Relaxed structures: Fm-3m Cu(110) on Fm-3m ZrO2(110)

2 cells of Cu(110) on 1 of ZrO2(110), with [001] along [1-10]; the film is strained by +0.7% and +0.7% in the plane and −0.3% along its normal. The learned potential PET-MAD placed the film on the substrate, for up to three pairs of terminations. DFT then relaxed up to 6 Å on each side of the interface, with the rest of the substrate held and the rest of the film rigid, and the same atoms of each slab alone.

The strained slab of Fm-3m Cu(110) alone (Cu20), relaxed in r2SCAN+rVV10:
20
Lattice="3.5926 0 0 0 5.0807 0 0 0 24" pbc="T T F"
Cu 1.798 1.298 6.459
Cu 1.798 3.839 6.459
Cu 0.002 0.029 7.573
Cu 0.002 2.569 7.573
Cu 1.799 1.299 8.88
Cu 1.799 3.84 8.88
Cu 0.002 0.029 10.117
Cu 0.002 2.57 10.117
Cu 1.799 1.299 11.364
Cu 1.799 3.84 11.364
Cu 0.003 0.029 12.62
Cu 0.003 2.569 12.62
Cu 1.799 1.299 13.852
Cu 1.799 3.84 13.852
Cu 0.002 0.03 15.081
Cu 0.002 2.571 15.081
Cu 1.797 1.297 16.377
Cu 1.797 3.837 16.377
Cu 0.001 0.025 17.499
Cu 0.001 2.565 17.499
